Relaxed crystal structures

ScMg3 (Pm-3m), relaxed in r2SCAN:
{"group": "Pm-3m", "cell": {"a": 4.5}, "sites": [["Sc", "1a", 0, 0, 0], ["Mg", "3c", 0, 0.5, 0.5]]}

SrSc8Mg23 (P4/mmm), relaxed in r2SCAN:
{"group": "P4/mmm", "cell": {"a": 9.948, "c": 7.584}, "sites": [["Sr", "1a", 0, 0, 0], ["Sc", "4j", 0.2558, 0.2558, 0], ["Sc", "4k", 0.2476, 0.2476, 0.5], ["Mg", "1b", 0, 0, 0.5], ["Mg", "1c", 0.5, 0.5, 0], ["Mg", "1d", 0.5, 0.5, 0.5], ["Mg", "2e", 0, 0.5, 0.5], ["Mg", "2f", 0, 0.5, 0], ["Mg", "8s", 0.2651, 0, 0.2581], ["Mg", "8t", 0.2512, 0.5, 0.255]]}

LaSc8Mg23 (P4/mmm), relaxed in r2SCAN:
{"group": "P4/mmm", "cell": {"a": 9.891, "c": 7.613}, "sites": [["La", "1a", 0, 0, 0], ["Sc", "4j", 0.2537, 0.2537, 0], ["Sc", "4k", 0.2464, 0.2464, 0.5], ["Mg", "1b", 0, 0, 0.5], ["Mg", "1c", 0.5, 0.5, 0], ["Mg", "1d", 0.5, 0.5, 0.5], ["Mg", "2e", 0, 0.5, 0.5], ["Mg", "2f", 0, 0.5, 0], ["Mg", "8s", 0.2642, 0, 0.2565], ["Mg", "8t", 0.2524, 0.5, 0.2545]]}
